Relaxed surfaces of CsCaH3 (Pm-3m)

Miller indices refer to the conventional cell with roughly a = 4.6 Å. A slab's termination, or an adsorbate's site, needn't be the most stable one. Unless it was free, the lattice is the bulk crystal's, which may come from another functional.

A (100) slab (3 Ca, 3 Cs and 9 H atoms), relaxed in r2SCAN+rVV10 with the first 5 atoms held:
15
Lattice="4.573 0 0 0 4.573 0 0 0 27.8124" pbc="T T F"
Cs 0 0 12.763
H 2.286 2.286 12.763
H 2.286 0 15.049
H 0 2.286 15.049
Ca 2.286 2.286 15.049
Cs 0 0 8.183
H 2.286 2.286 8.186
H 2.286 0 10.453
H 0 2.286 10.453
Ca 2.286 2.286 10.461
H 2.286 2.286 17.336
Cs 0 0 17.369
H 2.286 0 19.606
H 0 2.286 19.606
Ca 2.286 2.286 19.556

A (100) slab (6 Ca, 6 Cs and 18 H atoms), relaxed in r2SCAN+rVV10:
30
Lattice="4.573 0 0 0 9.1459 0 0 0 30.0989" pbc="T T F"
Cs 0 8.858 8.114
H 2.286 7.153 8.184
H 2.286 0.061 10.334
H 0 2.187 10.259
Ca 2.286 6.762 10.359
H 0 6.962 10.538
Ca 2.286 2.329 10.606
H 2.286 4.521 10.645
H 2.286 6.88 12.738
Cs 0 9.1 12.732
H 2.286 2.263 12.792
Cs 0 4.637 12.759
H 2.286 0.006 15.048
H 0 2.296 15.047
Ca 2.286 6.866 15.028
Ca 2.286 2.293 15.071
H 2.286 4.579 15.051
H 0 6.869 15.051
Cs 0 0.064 17.34
H 2.286 6.836 17.307
H 2.286 2.307 17.361
Cs 0 4.527 17.367
Ca 2.286 6.902 19.493
H 2.286 9.094 19.454
H 0 2.389 19.561
Ca 2.286 2.189 19.74
H 2.286 4.634 19.765
H 0 6.76 19.84
H 2.286 2.58 21.915
Cs 0 4.285 21.985

A (310) slab (16 Ca, 16 Cs and 48 H atoms), relaxed in r2SCAN+rVV10:
80
Lattice="9.1459 0 0 0 14.461 0 0 0 27.9488" pbc="T T F"
H 2.286 4.858 8.267
H 2.286 11.924 8.316
H 4.672 2.842 8.799
H 9.046 2.842 8.799
Ca 2.286 2.821 8.927
Cs 0.134 10.009 8.89
Cs 4.439 10.009 8.89
Ca 6.859 2.539 9.096
H 6.859 7.948 9.561
H 2.286 8.116 9.73
H 6.859 0.574 9.808
H 2.286 0.756 9.77
Cs 0.137 5.894 10.12
Cs 4.436 5.894 10.12
Ca 2.286 13.005 10.23
H 4.625 12.887 10.419
H 9.094 12.887 10.419
Ca 6.859 13.015 10.604
H 6.859 10.806 10.878
H 2.286 3.543 11.046
H 6.859 3.612 10.98
H 2.286 10.874 11.166
Ca 6.859 8.655 11.713
H 4.575 8.708 11.794
H 9.144 8.708 11.794
Cs 0.069 1.379 11.858
Cs 4.504 1.379 11.858
Ca 2.286 8.706 11.871
H 2.286 6.493 12.476
H 6.859 6.506 12.474
H 2.286 13.738 12.567
H 6.859 13.721 12.659
H -0.001 4.318 13.159
Ca 2.286 4.334 13.166
H 4.574 4.318 13.159
Ca 6.859 4.359 13.167
Cs 0.053 11.556 13.299
Cs 4.52 11.556 13.299
H 6.859 2.168 13.939
H 6.859 9.425 13.884
H 2.286 2.17 14.01
H 2.286 9.375 14.065
Cs 4.626 7.244 14.649
Cs 9.093 7.244 14.649
H 0.001 0.02 14.79
H 4.572 0.02 14.79
Ca 6.859 0.004 14.783
Ca 2.286 14.441 14.782
H 2.286 5.079 15.29
H 6.859 5.061 15.382
H 2.286 12.293 15.475
H 6.859 12.306 15.473
Cs 4.642 2.959 16.091
Cs 9.077 2.959 16.091
Ca 6.859 10.093 16.077
H 0.002 10.092 16.154
Ca 2.286 10.145 16.236
H 4.571 10.092 16.154
H 6.859 7.925 16.783
H 6.859 0.795 16.902
H 2.286 0.726 16.969
H 2.286 7.993 17.07
Ca 2.286 5.785 17.345
H 0.052 5.913 17.53
H 4.521 5.913 17.53
Ca 6.859 5.794 17.718
Cs 4.71 12.905 17.828
Cs 9.009 12.905 17.828
H 2.286 3.765 18.141
H 6.859 3.582 18.179
H 6.859 10.684 18.219
H 2.286 10.851 18.388
Ca 2.286 1.8 18.853
Ca 6.859 1.517 19.022
Cs 4.707 8.791 19.059
Cs 9.012 8.791 19.059
H 0.099 1.497 19.15
H 4.474 1.497 19.15
H 6.859 6.875 19.633
H 6.859 13.941 19.682

A (210) slab (6 Ca, 6 Cs and 18 H atoms), relaxed in r2SCAN+rVV10 with the first 15 atoms held:
30
Lattice="4.573 0 0 0 10.2255 0 0 0 29.6731" pbc="T T F"
H 2.286 0 12.28
H 0 5.113 12.28
Ca 2.286 5.113 12.28
H 2.286 3.068 13.303
Cs 0 8.18 13.303
H 0 1.023 14.325
Ca 2.286 1.023 14.325
H 2.286 6.135 14.325
Cs 0 4.09 15.348
H 2.286 9.203 15.348
H 2.286 2.045 16.37
H 0 7.158 16.37
Ca 2.286 7.158 16.37
Cs 0 0 17.393
H 2.286 5.113 17.393
H 2.286 7.856 8.458
Cs 0 6.038 9.049
H 2.286 4.044 10.284
Ca 2.286 9.009 10.264
H 0 9.378 10.291
Cs 0 2.149 11.269
H 2.286 7.148 11.37
Ca 2.286 3.017 18.322
H 2.286 8.283 18.345
H 0 3.245 18.47
H 2.286 1.083 19.338
Cs 0 6.303 19.656
H 0 9.375 20.348
Ca 2.286 9.293 20.371
H 2.286 7.282 21.161

A (110) slab (5 Ca, 5 Cs and 15 H atoms), relaxed in r2SCAN+rVV10:
25
Lattice="4.573 0 0 0 6.4671 0 0 0 32.5479" pbc="T T F"
H 2.286 4.717 8.514
Cs 0 3.315 9.644
H 0 0.162 9.853
Ca 2.286 6.347 9.897
H 2.286 1.659 11.339
H 2.286 4.887 11.531
H 0 3.23 13.021
Ca 2.286 3.215 13.028
Cs 0 0.009 13.066
H 2.286 1.598 14.65
H 2.286 4.83 14.661
Cs 0 3.223 16.274
Ca 2.286 6.449 16.274
H 0 6.46 16.274
H 2.286 1.598 17.898
H 2.286 4.83 17.887
Cs 0 0.009 19.482
H 0 3.23 19.527
Ca 2.286 3.215 19.52
H 2.286 4.887 21.017
H 2.286 1.659 21.209
H 0 0.162 22.695
Ca 2.286 6.347 22.651
Cs 0 3.315 22.904
H 2.286 4.717 24.034
